Relaxed surfaces of SnIn4Te4 (Pa-3)

Miller indices refer to the conventional cell with roughly a = 13.5 Å. A slab's termination, or an adsorbate's site, needn't be the most stable one. Unless it was free, the lattice is the bulk crystal's, which may come from another functional.

A (111) slab (64 In, 16 Sn and 64 Te atoms), relaxed in r2SCAN+rVV10 with the first 60 atoms held:
144
Lattice="19.0327 0 0 9.5164 16.4828 0 0 0 29.3432" pbc="T T F"
Sn 20.907 6.577 11.875
Sn 14.275 11.571 11.875
Sn 21.916 14.818 11.875
In 18.808 8.48 11.986
In 21.318 12.048 11.986
In 16.973 12.438 11.986
Te 16.56 0.716 12.433
Te 1.857 1.783 12.433
Te 10.132 13.983 12.433
In 7.826 3.354 12.626
In 12.215 5.101 12.626
In 8.508 8.028 12.626
In 23.226 7.915 12.822
In 14.275 8.894 12.822
In 19.598 16.156 12.822
In 16.559 5.231 12.994
In 25.256 11.725 12.994
In 15.283 16.009 12.994
Te 19.033 10.989 13.219
Sn 9.516 5.494 13.406
In 20.498 4.389 13.633
In 12.585 13.02 13.633
In 24.016 15.557 13.633
In 0 0 13.745
Te 16.747 7.896 13.934
Te 22.853 10.555 13.934
Te 17.498 14.514 13.934
Te 6.208 1.91 14.403
Te 14.275 4.422 14.403
Te 8.066 10.151 14.403
Te 10.454 1.603 14.94
Te 5.677 6.628 14.94
Te 12.418 8.252 14.94
Te 18.095 3.892 15.05
Te 25.648 13.725 15.05
Te 13.355 15.349 15.05
Te 14.275 1.073 15.587
Te 3.308 3.584 15.587
Te 10.966 11.826 15.587
Te 20.568 7.463 16.056
Te 15.212 11.422 16.056
Te 21.318 14.081 16.056
In 9.516 5.494 16.245
In 8.051 1.106 16.357
In 14.049 6.42 16.357
In 6.448 8.957 16.357
Sn 0 0 16.584
Te 19.033 10.989 16.771
In 11.99 0.264 16.997
In 3.75 5.968 16.997
In 12.81 10.252 16.997
In 18.467 5.821 17.168
In 23.791 13.083 17.168
In 14.84 14.062 17.168
In 16.334 0.394 17.364
In 1.69 2.14 17.364
In 10.525 13.949 17.364
Te 7.66 3.711 17.557
Te 11.989 4.778 17.557
Te 8.901 7.994 17.557
Te 19.974 7.192 7.281
Te 15.274 12.072 7.281
Te 21.85 13.702 7.281
Te 6.235 3.346 7.416
Te 13.017 3.726 7.416
Te 9.297 9.41 7.416
Te 11.332 1.528 7.576
Te 5.174 5.905 7.576
Te 12.043 9.05 7.576
In 19.033 10.989 7.943
Te 15.189 0.388 8.379
Te 2.258 3.135 8.379
Te 11.102 12.96 8.379
Te 0 0 8.824
In 17.937 6.682 9.037
In 23.31 12.193 9.037
In 15.851 14.091 9.037
In 21.558 5.826 9.138
In 13.3 11.383 9.138
In 22.241 15.756 9.138
In 4.712 2.26 9.553
In 14.719 2.951 9.553
In 9.118 11.272 9.553
In 10.513 2.838 9.893
In 6.718 5.959 9.893
In 11.318 7.686 9.893
Te 17.039 9.189 9.854
Te 21.589 10.162 9.854
Te 18.471 13.616 9.854
Sn 9.516 5.494 10.085
In 19.236 2.454 10.227
In 11.54 15.08 10.227
In 26.322 15.432 10.227
Sn 17.095 4.313 10.37
Sn 25.783 12.648 10.37
Sn 14.221 16.005 10.37
Te 8.487 1.161 10.928
Te 13.784 6.77 10.928
Te 6.278 8.552 10.928
Te 12.729 2.439 11.596
Te 5.264 4.239 11.596
Te 10.556 9.804 11.596
In 21.172 9.468 17.938
In 16.646 9.897 17.938
In 19.28 13.601 17.938
Sn 16.154 7.1 18.131
Sn 23.84 10.44 18.131
Sn 17.105 15.426 18.131
Te 4.08 1.165 18.702
Te 15.984 2.951 18.702
Te 8.486 12.367 18.702
Te 19.964 4.26 19.068
Te 12.74 13.546 19.068
Te 24.394 15.16 19.068
Sn 11.323 0.899 19.686
Sn 4.633 6.227 19.686
Sn 12.593 9.357 19.686
In 13.401 2.81 19.81
In 9.37 2.988 19.781
In 5.249 3.472 19.81
In 11.76 6.621 19.781
In 7.419 6.874 19.781
In 9.899 10.201 19.81
Te 19.92 8.37 20.344
In 19.033 10.989 20.339
Te 16.321 11.53 20.344
Te 20.857 13.066 20.344
In 18.164 2.573 20.7
In 26.755 14.444 20.7
In 12.179 15.949 20.7
In 16.017 5.979 20.759
In 24.879 10.882 20.759
In 16.202 16.105 20.759
Te 9.516 5.494 21.139
In 22.795 8.672 21.21
In 15.146 8.889 21.21
In 19.158 15.405 21.21
Te 7.166 2.314 21.554
Te 13.446 5.049 21.554
Te 7.938 9.12 21.554
Sn 0 0 21.804
Te 17.685 4.723 22.494
Te 25.133 12.954 22.494
Te 14.28 15.289 22.494

A (201) slab (64 In, 16 Sn and 64 Te atoms), relaxed in r2SCAN+rVV10 with the first 52 atoms held:
144
Lattice="13.4582 0 0 0 30.0934 0 0 0 26.6757" pbc="T T F"
In 5.857 11.909 11.15
In 3.764 19.382 11.297
In 9.673 9.133 11.356
In 5.857 27.708 11.526
Te 3.137 28.499 11.46
Sn 8.055 29.501 11.56
In 3.764 5.05 11.654
Te 12.433 9.487 11.704
Te 5.704 14.588 11.962
In 10.493 19.024 12.012
Sn 1.325 24.667 12.107
In 12.586 26.46 12.14
Te 9.866 25.67 12.206
In 2.944 14.941 12.31
In 10.493 4.693 12.37
In 12.586 12.166 12.517
In 0.554 21.978 12.572
Sn 12.133 16.825 12.745
Te 7.695 18.866 12.714
Te 4.463 21.807 12.702
In 3.785 0.885 12.805
Te 1.025 1.376 12.879
Te 7.695 4.226 12.917
Te 11.192 21.604 13.109
Te 9.866 12.588 13.189
In 7.283 21.602 13.324
In 6.175 8.492 13.352
Te 3.592 17.506 13.487
Te 2.266 8.489 13.567
Te 5.763 25.867 13.758
Te 12.433 28.718 13.796
Sn 1.325 13.268 13.931
In 9.673 29.208 13.87
Te 8.995 8.286 13.973
Te 5.763 11.227 13.962
In 12.904 8.115 14.104
In 0.872 17.928 14.159
In 2.965 25.401 14.306
In 10.514 15.152 14.366
In 0.872 3.633 14.535
Te 3.592 4.424 14.469
Sn 12.133 5.426 14.569
In 2.965 11.069 14.664
Te 7.754 15.505 14.714
Te 1.025 20.607 14.971
In 9.694 25.043 15.021
Sn 5.404 0.593 15.116
In 7.601 2.385 15.15
Te 10.321 1.595 15.216
In 3.785 20.96 15.319
In 9.694 10.711 15.379
In 7.601 18.185 15.526
Te 9.936 0.33 6.992
Te 1.962 8.238 7.337
Te 12.609 16.445 7.467
Te 2.242 26.488 7.575
Te 5.816 13.82 7.65
Te 5.436 29.806 7.684
Te 9.155 26.46 7.758
In 6.609 27.416 7.932
In 0.24 5.928 7.979
Sn 0.392 0.462 8.074
Sn 11.813 23.365 8.281
Te 7.496 3.563 8.492
Te 3.467 22.302 8.508
In 10.32 17.115 8.592
In 13.145 25.889 8.583
In 9.993 2.392 8.687
In 2.836 29.162 8.657
Sn 4.928 18.701 8.751
In 3.533 13.477 8.997
In 0.787 22.031 9.035
Te 10.091 19.778 9.205
In 9.686 28.772 9.274
In 3.502 8.733 9.42
Sn 7.826 10.521 9.488
In 6.032 16.104 9.471
Te 12.383 12.89 9.747
Te 2.25 15.861 9.716
In 7.242 19.983 9.81
In 2.999 24.783 9.757
Te 5.751 25.501 9.757
Te 12.529 28.441 9.798
In 7.596 5.854 10.142
Te 10.3 6.501 10.144
In 9.504 12.772 10.067
In 0.673 2.403 10.24
In 12.876 15.621 10.207
Te 8.854 15.614 10.351
Te 4.384 2.481 10.546
Te 2.978 11.316 10.654
Te 7.715 22.641 10.716
Te 1.033 5.192 10.843
Te 0.864 19.744 10.8
In 10.507 23.202 10.816
In 7.149 2.08 11.027
Sn 5.335 7.283 10.989
Te 11.194 2.221 11.138
Te 2.264 27.872 15.538
In 6.309 28.013 15.649
Sn 8.123 22.811 15.687
Te 12.425 24.901 15.833
In 2.952 6.891 15.86
Te 12.594 10.349 15.876
Te 5.744 7.453 15.96
Te 10.48 18.777 16.021
Te 9.074 27.613 16.13
Te 4.604 14.48 16.325
In 12.785 27.69 16.436
In 0.582 14.472 16.468
Te 3.158 23.592 16.531
In 5.862 24.239 16.534
In 3.954 17.322 16.609
Te 0.929 1.653 16.878
Te 7.708 4.593 16.919
In 10.459 5.31 16.918
In 6.216 10.11 16.866
Te 1.075 17.203 16.929
Te 11.208 14.233 16.959
In 7.426 13.989 17.205
Sn 5.632 19.573 17.188
In 9.956 21.361 17.256
In 3.772 1.321 17.401
Te 3.367 10.315 17.47
In 12.671 8.062 17.641
In 9.925 16.616 17.679
Sn 8.53 11.393 17.925
In 10.622 0.931 18.019
In 3.466 27.701 17.989
In 0.313 4.205 18.093
In 3.138 12.978 18.083
Te 9.992 7.792 18.168
Te 5.962 26.531 18.184
Sn 1.645 6.729 18.394
Sn 13.066 29.632 18.601
In 6.85 2.678 18.744
In 13.219 24.166 18.697
Te 4.303 3.633 18.917
Te 8.022 0.287 18.992
Te 7.642 16.274 19.025
Te 11.216 3.606 19.101
Te 0.849 13.649 19.209
Te 11.496 21.856 19.339
Te 3.523 29.763 19.683
